Relaxed structures from a DFT study of the N vacancy at the threading mixed (a+c) dislocation in GaN (P63mc)

They can include metastable forms and reference structures, such as a clean host or a free molecule. Learned potentials proposed many of the starting structures, and made any amorphous part.

The defect in the dipole's cell (Ga336N335, charge -3), relaxed in r2SCAN:
671
Lattice="19.2073 -19.3712 2.4399 18.9034 19.3712 -3.2153 0 0 10.3674" pbc="T T T"
N 21.728 9.214 -1.758
N 17.019 11.978 -1.793
N 23.361 11.994 -1.766
N 20.207 11.979 -1.712
N 15.588 14.842 -1.665
N 18.792 14.765 -1.582
N 21.959 14.761 -1.592
Ga 28.051 7.447 -1.508
Ga 13.724 10.127 -1.508
Ga 15.317 7.275 -1.359
Ga 26.463 10.161 -1.362
N 20.654 17.537 -1.376
N 17.484 17.572 -1.349
Ga 26.623 4.715 -1.15
Ga 24.921 7.423 -1.203
Ga 16.916 10.11 -1.231
Ga 23.313 10.157 -1.161
Ga 15.398 12.947 -1.223
Ga 24.955 12.915 -1.162
Ga 18.559 7.345 -1.125
Ga 21.765 7.387 -1.08
Ga 20.132 10.13 -1.117
Ga 18.61 12.897 -1.062
Ga 23.506 4.652 -0.96
Ga 21.798 12.906 -1.05
Ga 20.335 4.611 -0.924
Ga 17.201 15.688 -0.895
Ga 20.395 15.671 -0.879
Ga 25.43 1.929 -0.752
Ga 28.581 2.075 -0.849
Ga 22.284 1.867 -0.674
Ga 35.324 0.953 -0.581
Ga 32.186 1.239 -0.614
Ga 19.129 1.824 -0.646
Ga 19.097 18.449 -0.648
N 32.574 4.78 -0.359
N 7.084 4.64 -0.274
Ga 12.847 0.541 -0.129
Ga 34.167 3.766 -0.099
N 10.36 4.573 -0.106
N 8.867 7.392 -0.069
Ga 9.884 0.843 0.04
Ga 3.572 0.919 0.083
Ga 6.737 0.914 0.058
N 10.541 10.194 0.083
N 12.132 7.311 0.231
Ga 16.783 -3.798 0.305
Ga 5.449 3.699 0.276
Ga 8.66 3.67 0.339
N 29.569 4.793 0.263
N 13.74 4.394 0.427
N 27.992 7.47 0.431
Ga 7.218 6.477 0.45
N 13.763 10.137 0.467
Ga 11.932 3.581 0.567
Ga 10.435 6.422 0.643
N 15.347 7.262 0.614
N 26.419 10.183 0.583
Ga 31.491 -6.22 0.736
N 12.208 -4.771 0.733
Ga 31.197 4.037 0.724
N 24.899 7.421 0.743
N 16.944 10.108 0.735
Ga 15.401 -6.587 0.833
N 26.595 4.696 0.792
N 18.576 7.323 0.838
N 20.135 10.129 0.84
N 23.294 10.166 0.789
N 24.914 12.946 0.787
N 15.436 12.967 0.754
N 10.653 -7.436 0.893
N 17.125 4.496 0.926
Ga 29.618 6.592 0.885
N 21.767 7.375 0.874
Ga 12.094 9.213 0.876
N 18.616 12.91 0.899
N 21.779 12.927 0.904
N 20.356 4.581 1.036
N 23.514 4.631 0.991
Ga 13.681 6.293 1.036
Ga 13.853 -9.272 1.078
N 33.533 -1.643 1.099
N 28.629 2.011 1.103
Ga 28.03 9.268 1.066
Ga 13.741 12.029 1.133
N 17.264 15.729 1.069
N 20.39 15.708 1.077
Ga 13.849 -4.053 1.189
N 25.46 1.895 1.205
Ga 15.296 9.161 1.228
N 7.565 -7.387 1.251
Ga 12.285 -6.584 1.342
N 9.236 -4.667 1.28
N 32.22 1.356 1.322
N 15.996 1.641 1.34
N 19.15 1.781 1.312
N 22.307 1.84 1.283
Ga 26.511 6.53 1.305
Ga 24.891 9.246 1.35
N 19.079 18.499 1.306
N 30.301 -0.533 1.361
N 35.366 1.042 1.377
Ga 28.2 3.832 1.38
Ga 16.96 6.392 1.416
Ga 18.525 9.193 1.435
Ga 16.966 11.971 1.419
Ga 10.703 -9.242 1.507
N 6.18 -4.608 1.52
Ga 33.177 -3.538 1.543
N 24.195 -0.914 1.544
N 27.308 -0.811 1.485
Ga 23.377 6.48 1.513
Ga 21.73 9.222 1.473
Ga 20.184 11.969 1.516
Ga 23.36 11.988 1.468
N 11.201 -1.986 1.568
N 21.049 -0.961 1.615
Ga 15.577 3.52 1.57
Ga 25.132 3.74 1.648
Ga 20.195 6.447 1.551
Ga 18.784 14.739 1.648
Ga 21.944 14.744 1.64
Ga 15.617 14.794 1.601
N 29.266 -3.505 1.702
N 8.066 -1.851 1.701
N 14.751 -1.37 1.695
N 17.882 -1.054 1.701
Ga 18.802 3.652 1.731
Ga 21.992 3.698 1.743
Ga 9.176 -6.506 1.792
N 26.136 -3.669 1.839
N 4.912 -1.831 1.792
Ga 35.156 -0.848 1.833
N 12.826 0.569 1.802
N 34.148 3.868 1.836
Ga 10.839 -3.824 1.859
N 22.976 -3.711 1.872
Ga 32.11 -0.626 1.897
Ga 27.124 1.04 1.911
Ga 17.462 17.535 1.87
Ga 20.627 17.513 1.853
N 19.844 -3.749 1.985
N 3.603 0.943 2.038
N 6.763 0.939 2.013
N 9.897 0.881 1.991
Ga 20.791 0.911 2.04
Ga 23.951 0.95 1.982
Ga 30.321 1.389 1.967
N 23.073 -14.727 2.136
N 24.804 -6.47 2.097
Ga 29.001 -1.71 2.144
Ga 17.655 0.834 2.085
N 19.903 -14.725 2.211
N 24.831 -11.972 2.243
N 23.267 -9.233 2.233
N 21.611 -6.493 2.15
N 28.067 -6.422 2.21
N 16.758 -3.882 2.241
Ga 7.78 -3.708 2.153
Ga 14.649 0.581 2.241
Ga 33.835 2.007 2.15
N 5.474 3.719 2.234
N 21.632 -11.985 2.269
N 20.092 -9.252 2.348
N 26.49 -9.205 2.279
Ga 4.652 -3.691 2.288
Ga 22.694 -1.841 2.315
Ga 25.853 -1.797 2.251
N 8.688 3.699 2.302
N 16.786 -14.662 2.405
N 18.478 -11.973 2.44
N 18.469 -6.54 2.357
Ga 19.538 -1.883 2.405
Ga 12.873 -1.392 2.404
Ga 9.708 -1.001 2.396
N 7.237 6.488 2.411
Ga 16.382 -2.035 2.519
Ga 3.359 -0.923 2.528
Ga 6.529 -0.928 2.474
N 11.957 3.595 2.52
N 31.08 3.803 2.546
Ga 19.607 -18.457 2.571
N 16.941 -9.258 2.62
Ga 21.468 -4.625 2.642
Ga 24.628 -4.586 2.57
Ga 27.902 -4.484 2.552
N 10.469 6.431 2.61
Ga 21.479 -15.686 2.746
N 31.438 -6.366 2.733
Ga 11.56 1.706 2.718
Ga 8.387 1.823 2.737
Ga 5.217 1.853 2.733
N 15.342 -11.937 2.765
Ga 23.242 -7.37 2.797
Ga 26.464 -7.312 2.822
N 15.342 -6.561 2.771
Ga 18.378 -4.685 2.837
Ga 2.048 1.846 2.767
N 29.551 6.552 2.822
N 12.13 9.195 2.849
Ga 18.337 -15.686 2.864
Ga 20.067 -12.923 2.95
Ga 23.23 -12.905 2.853
Ga 21.703 -10.154 2.924
Ga 24.886 -10.117 2.885
Ga 20.09 -7.413 2.929
Ga 7.104 4.621 2.948
Ga 32.684 4.696 2.886
Ga 28.1 -10.097 3.012
N 13.794 -9.24 3.018
N 13.728 -3.78 3.008
N 13.743 6.295 3.014
N 27.979 9.248 3.007
Ga 18.558 -10.168 3.117
Ga 29.732 -7.245 3.082
Ga 10.363 4.542 3.106
Ga 8.858 7.396 3.147
N 13.752 12.059 3.104
Ga 16.942 -12.895 3.192
N 12.213 -11.895 3.207
Ga 16.972 -7.443 3.23
N 26.454 6.495 3.249
N 15.329 9.163 3.198
N 12.222 -6.527 3.281
Ga 15.317 -4.724 3.326
N 28.103 3.753 3.318
N 24.863 9.235 3.296
Ga 10.5 10.225 3.293
N 10.647 -9.207 3.448
Ga 31.704 -4.449 3.366
N 16.989 6.374 3.381
Ga 12.085 7.315 3.441
N 18.545 9.189 3.396
N 21.726 9.214 3.427
N 16.989 11.985 3.387
N 23.357 11.994 3.418
Ga 15.42 -10.149 3.455
N 33.453 -3.437 3.51
N 15.541 3.518 3.517
Ga 29.705 4.747 3.507
N 20.188 6.425 3.508
N 23.344 6.453 3.463
N 20.196 11.981 3.473
Ga 13.836 -12.814 3.608
N 25.066 3.693 3.593
N 15.523 14.827 3.566
N 18.767 14.765 3.61
N 21.95 14.761 3.595
Ga 13.847 -7.448 3.676
N 9.117 -6.464 3.736
N 18.766 3.62 3.69
N 21.943 3.659 3.697
Ga 13.774 4.429 3.66
Ga 28.05 7.448 3.675
Ga 13.69 10.176 3.67
N 10.744 -3.741 3.793
N 35.166 -0.779 3.789
N 32.127 -0.589 3.836
Ga 15.307 7.295 3.825
Ga 26.462 10.161 3.822
N 20.646 17.535 3.81
N 17.466 17.565 3.831
Ga 12.274 -10.113 3.878
N 23.885 0.902 3.937
N 27.065 0.993 3.866
N 30.283 1.332 3.906
Ga 12.358 -4.729 3.979
N 17.607 0.79 4.034
N 20.734 0.863 3.993
Ga 26.624 4.713 4.034
Ga 24.921 7.422 3.981
Ga 16.909 10.115 3.956
Ga 23.312 10.157 4.023
Ga 15.359 12.933 3.976
Ga 24.953 12.914 4.022
Ga 10.719 -7.42 4.138
N 7.719 -3.66 4.099
N 28.957 -1.753 4.117
N 33.847 2.09 4.101
Ga 17.086 4.555 4.138
Ga 18.556 7.348 4.059
Ga 21.764 7.387 4.104
Ga 20.128 10.131 4.068
Ga 18.593 12.895 4.124
Ga 21.792 12.905 4.135
N 4.614 -3.651 4.239
N 25.796 -1.847 4.206
N 14.612 0.549 4.174
Ga 23.51 4.648 4.223
N 22.633 -1.892 4.268
N 12.821 -1.325 4.339
Ga 28.59 2.071 4.337
Ga 20.335 4.611 4.26
Ga 17.172 15.687 4.3
Ga 20.381 15.669 4.308
N 19.481 -1.939 4.359
Ga 33.535 -1.721 4.36
N 9.652 -0.952 4.355
N 6.477 -0.883 4.43
Ga 25.445 1.913 4.429
N 19.641 -18.42 4.528
Ga 7.591 -7.391 4.492
Ga 9.268 -4.694 4.525
N 24.588 -4.631 4.525
N 27.853 -4.575 4.526
N 16.376 -2.115 4.469
N 3.322 -0.88 4.483
Ga 19.131 1.824 4.537
Ga 22.291 1.864 4.51
Ga 19.085 18.444 4.535
N 21.408 -4.67 4.592
Ga 30.315 -0.559 4.603
Ga 35.35 0.982 4.607
Ga 32.194 1.242 4.565
Ga 15.979 1.721 4.562
N 21.501 -15.663 4.699
Ga 27.341 -0.818 4.707
N 11.499 1.783 4.675
N 2.01 1.889 4.721
N 5.178 1.891 4.688
N 8.35 1.866 4.693
N 18.352 -15.641 4.812
N 23.236 -12.894 4.808
N 24.88 -10.126 4.843
N 23.203 -7.394 4.752
N 26.434 -7.351 4.787
N 18.294 -4.745 4.781
Ga 6.176 -4.625 4.757
Ga 11.152 -2.073 4.802
Ga 21.043 -0.927 4.842
Ga 24.204 -0.895 4.777
N 32.578 4.79 4.825
N 20.061 -12.904 4.899
N 21.681 -10.155 4.875
N 20.035 -7.435 4.876
Ga 8.036 -1.883 4.928
Ga 14.729 -1.283 4.932
Ga 17.872 -0.992 4.923
N 7.085 4.64 4.91
N 28.115 -10.112 4.979
Ga 4.884 -1.853 5.021
N 16.917 -12.864 5.133
N 18.519 -10.166 5.062
N 29.734 -7.284 5.068
Ga 22.988 -3.681 5.1
Ga 26.192 -3.647 5.059
Ga 12.848 0.541 5.055
Ga 34.169 3.774 5.085
N 10.36 4.574 5.077
N 8.866 7.391 5.113
N 16.898 -7.472 5.173
Ga 19.846 -3.71 5.218
Ga 29.404 -3.535 5.189
Ga 9.885 0.843 5.224
Ga 6.739 0.915 5.242
Ga 18.094 -17.506 5.284
Ga 24.801 -6.429 5.324
N 15.195 -4.815 5.263
N 31.33 -4.387 5.289
Ga 3.577 0.92 5.267
N 10.534 10.192 5.26
Ga 19.957 -14.757 5.445
Ga 23.11 -14.75 5.365
N 15.365 -10.157 5.395
Ga 21.621 -6.462 5.382
Ga 28.034 -6.366 5.425
N 29.564 4.804 5.443
N 12.13 7.312 5.415
N 13.777 -12.828 5.547
Ga 21.666 -11.991 5.502
Ga 24.845 -11.97 5.469
Ga 23.281 -9.213 5.462
Ga 26.483 -9.179 5.503
Ga 16.786 -3.798 5.488
Ga 5.451 3.699 5.46
Ga 8.66 3.67 5.523
Ga 16.86 -14.714 5.646
Ga 20.124 -9.24 5.584
N 13.77 -7.48 5.616
Ga 18.496 -6.51 5.597
N 13.739 4.396 5.609
Ga 7.218 6.477 5.634
N 27.99 7.475 5.615
N 13.748 10.155 5.637
Ga 18.532 -11.991 5.678
Ga 11.932 3.581 5.75
N 12.212 -10.133 5.817
Ga 10.433 6.422 5.827
N 15.341 7.27 5.795
N 26.417 10.185 5.766
Ga 16.992 -9.267 5.861
N 12.208 -4.771 5.917
Ga 31.195 4.059 5.902
N 24.897 7.424 5.926
N 16.937 10.114 5.92
N 15.409 12.954 5.936
Ga 15.412 -11.971 6.005
Ga 15.402 -6.587 6.016
Ga 31.287 -6.242 5.963
N 26.592 4.703 5.974
N 18.573 7.327 6.021
N 20.13 10.133 6.024
N 23.291 10.169 5.973
N 24.911 12.947 5.971
N 10.653 -7.436 6.077
N 17.123 4.499 6.108
Ga 29.617 6.6 6.069
N 21.763 7.379 6.057
Ga 12.091 9.216 6.06
N 18.599 12.913 6.082
N 21.771 12.928 6.088
N 20.354 4.583 6.219
N 23.51 4.636 6.173
Ga 13.68 6.294 6.219
Ga 13.852 -9.272 6.262
N 33.48 -1.69 6.319
N 28.626 2.025 6.287
Ga 28.029 9.272 6.25
Ga 13.7 12.055 6.323
N 17.175 15.727 6.251
N 20.356 15.705 6.262
N 7.564 -7.387 6.434
Ga 13.85 -4.054 6.372
N 25.449 1.908 6.383
Ga 15.286 9.171 6.408
Ga 12.281 -11.935 6.45
Ga 12.285 -6.584 6.525
N 9.235 -4.668 6.464
N 30.279 -0.515 6.533
N 32.223 1.349 6.505
N 15.995 1.642 6.524
N 19.149 1.783 6.495
N 22.304 1.843 6.465
Ga 26.509 6.535 6.489
Ga 24.889 9.249 6.534
N 19.055 18.491 6.489
Ga 33.06 -3.591 6.606
N 27.275 -0.775 6.642
N 35.356 1.02 6.567
Ga 28.198 3.845 6.563
Ga 16.957 6.396 6.598
Ga 18.52 9.197 6.619
Ga 16.948 11.977 6.61
Ga 10.702 -9.242 6.69
N 6.177 -4.609 6.705
N 24.188 -0.909 6.727
Ga 20.193 6.45 6.735
Ga 23.374 6.484 6.696
Ga 21.726 9.225 6.657
Ga 20.173 11.976 6.699
Ga 23.355 11.991 6.651
Ga 15.481 14.793 6.738
N 11.201 -1.987 6.752
N 21.046 -0.959 6.797
Ga 15.577 3.521 6.754
Ga 25.127 3.749 6.829
Ga 18.73 14.744 6.828
Ga 21.924 14.746 6.823
N 8.064 -1.851 6.885
N 14.751 -1.369 6.878
N 17.881 -1.053 6.884
Ga 18.8 3.653 6.913
Ga 21.99 3.701 6.926
Ga 9.175 -6.506 6.976
Ga 10.839 -3.824 7.043
N 26.105 -3.666 7.007
N 29.135 -3.411 7.005
N 4.909 -1.833 6.976
Ga 35.133 -0.872 7.022
N 12.826 0.568 6.985
N 34.148 3.863 7.02
Ga 20.612 17.512 7.035
N 22.966 -3.709 7.053
Ga 32.081 -0.607 7.089
Ga 27.106 1.064 7.086
Ga 17.432 17.528 7.059
N 18.065 -17.445 7.24
N 19.84 -3.748 7.168
N 3.601 0.941 7.222
N 6.762 0.938 7.197
N 9.896 0.879 7.175
Ga 20.788 0.912 7.223
Ga 23.946 0.954 7.164
Ga 30.321 1.414 7.152
N 23.076 -14.725 7.319
N 21.61 -6.492 7.334
N 24.799 -6.469 7.282
Ga 7.778 -3.709 7.337
Ga 17.654 0.835 7.268
Ga 33.833 2.004 7.334
N 19.909 -14.719 7.395
N 24.83 -11.972 7.427
N 23.266 -9.232 7.416
N 28.054 -6.416 7.388
N 16.757 -3.881 7.424
Ga 25.843 -1.791 7.428
Ga 28.935 -1.615 7.36
Ga 14.648 0.581 7.425
N 5.472 3.716 7.418
N 21.633 -11.983 7.453
N 20.092 -9.251 7.531
N 26.488 -9.205 7.464
N 18.468 -6.539 7.54
Ga 4.647 -3.692 7.473
Ga 22.688 -1.84 7.497
N 8.687 3.696 7.485
N 16.789 -14.657 7.59
N 18.479 -11.971 7.623
Ga 19.536 -1.882 7.588
Ga 12.873 -1.393 7.587
Ga 9.707 -1.002 7.58
N 7.233 6.481 7.594
Ga 16.381 -2.034 7.703
Ga 3.354 -0.925 7.713
Ga 6.526 -0.93 7.658
N 11.957 3.592 7.703
N 31.078 3.801 7.719
Ga 19.617 -18.452 7.755
N 16.941 -9.257 7.804
Ga 21.462 -4.625 7.825
Ga 24.61 -4.585 7.754
Ga 27.83 -4.486 7.77
N 10.467 6.425 7.793
Ga 21.482 -15.684 7.93
N 15.343 -11.933 7.948
N 31.386 -6.313 7.928
Ga 11.56 1.703 7.901
Ga 8.386 1.821 7.921
Ga 5.214 1.851 7.916
Ga 18.344 -15.676 8.049
Ga 23.231 -12.905 8.037
Ga 23.239 -7.371 7.982
Ga 26.458 -7.312 8.013
N 15.342 -6.56 7.955
Ga 18.376 -4.685 8.021
Ga 2.045 1.843 7.95
N 29.552 6.551 8.007
N 12.135 9.183 8.035
Ga 20.069 -12.92 8.134
Ga 21.703 -10.153 8.108
Ga 24.885 -10.118 8.07
Ga 20.089 -7.412 8.113
Ga 7.102 4.618 8.131
Ga 32.683 4.691 8.07
Ga 28.098 -10.099 8.199
N 13.794 -9.238 8.202
N 13.727 -3.779 8.191
N 13.745 6.287 8.198
N 27.98 9.248 8.191
Ga 18.558 -10.166 8.301
Ga 29.717 -7.249 8.301
Ga 10.362 4.538 8.29
Ga 8.854 7.388 8.33
N 13.865 11.953 8.294
Ga 16.943 -12.891 8.375
N 12.213 -11.891 8.391
Ga 16.972 -7.442 8.414
N 26.454 6.497 8.432
N 15.354 9.126 8.378
N 12.221 -6.526 8.465
Ga 15.316 -4.723 8.51
N 28.102 3.761 8.5
N 24.864 9.235 8.48
Ga 10.497 10.219 8.473
Ga 15.421 -10.146 8.638
N 10.646 -9.204 8.631
N 33.107 -3.594 8.618
N 16.998 6.362 8.564
N 23.343 6.456 8.646
Ga 12.085 7.307 8.622
N 18.552 9.184 8.58
N 15.541 3.515 8.702
Ga 29.708 4.745 8.693
N 20.191 6.424 8.692
Ga 13.838 -12.807 8.793
N 25.06 3.703 8.775
Ga 13.774 4.423 8.844
Ga 13.846 -7.447 8.86
N 9.116 -6.463 8.919
N 18.768 3.617 8.873
N 21.941 3.661 8.881
N 10.741 -3.74 8.977
N 35.106 -0.833 8.967
N 32.089 -0.589 9.02
N 27.039 1.024 9.045
Ga 12.274 -10.11 9.061
N 23.876 0.909 9.12
N 30.281 1.351 9.093
Ga 12.357 -4.728 9.163
N 17.605 0.79 9.218
N 20.73 0.863 9.176
Ga 10.718 -7.418 9.322
Ga 31.415 -4.563 9.262
N 7.714 -3.659 9.283
N 28.863 -1.63 9.295
N 33.839 2.081 9.282
Ga 17.089 4.549 9.323
N 4.601 -3.651 9.423
N 25.767 -1.836 9.386
N 14.61 0.549 9.358
N 19.474 -1.939 9.543
N 22.618 -1.89 9.451
Ga 33.438 -1.789 9.514
N 12.819 -1.325 9.523
N 9.649 -0.952 9.539
N 6.472 -0.883 9.613
N 19.636 -18.426 9.712
Ga 7.589 -7.389 9.676
Ga 9.264 -4.693 9.708
N 24.557 -4.629 9.71
N 27.75 -4.573 9.717
N 16.374 -2.116 9.653
N 3.311 -0.882 9.666
Ga 15.977 1.72 9.746
N 21.396 -4.671 9.775
Ga 30.289 -0.548 9.798
N 21.499 -15.665 9.883
N 23.198 -7.396 9.936
Ga 6.168 -4.624 9.941
Ga 27.284 -0.772 9.908
N 11.498 1.782 9.858
N 2.003 1.886 9.904
N 5.174 1.89 9.871
N 8.348 1.866 9.877
N 18.349 -15.648 9.999
N 23.234 -12.896 9.992
N 24.877 -10.129 10.028
N 26.426 -7.354 9.975
N 18.289 -4.746 9.965
Ga 11.15 -2.072 9.986
Ga 21.035 -0.925 10.026
Ga 24.184 -0.889 9.958
N 20.059 -12.907 10.084
N 21.679 -10.157 10.059
N 20.032 -7.437 10.06
Ga 29.375 -3.483 10.123
Ga 8.032 -1.883 10.111
Ga 14.726 -1.283 10.116
Ga 17.868 -0.992 10.107
N 18.518 -10.167 10.246
N 28.108 -10.13 10.163
Ga 4.877 -1.853 10.204
N 16.916 -12.866 10.317
N 29.698 -7.329 10.251
Ga 22.971 -3.679 10.286
Ga 26.15 -3.638 10.252
N 16.897 -7.473 10.357
N 15.192 -4.815 10.447
Ga 19.839 -3.71 10.403
Ga 18.088 -17.515 10.47
Ga 23.108 -14.752 10.548
Ga 24.797 -6.428 10.504
Ga 19.955 -14.761 10.63
N 15.365 -10.158 10.579
Ga 23.28 -9.214 10.646
Ga 21.618 -6.463 10.565
Ga 28.041 -6.36 10.606
N 13.777 -12.831 10.732
Ga 21.665 -11.992 10.686
Ga 24.844 -11.973 10.652
Ga 26.484 -9.18 10.683
Ga 16.859 -14.716 10.83
Ga 20.123 -9.241 10.768
N 13.769 -7.481 10.799
Ga 18.494 -6.511 10.781
Ga 18.531 -11.992 10.862
N 12.212 -10.134 11
Ga 16.992 -9.268 11.045
Ga 15.412 -11.972 11.19
Ga 12.282 -11.935 11.634
N 18.047 -17.464 12.422
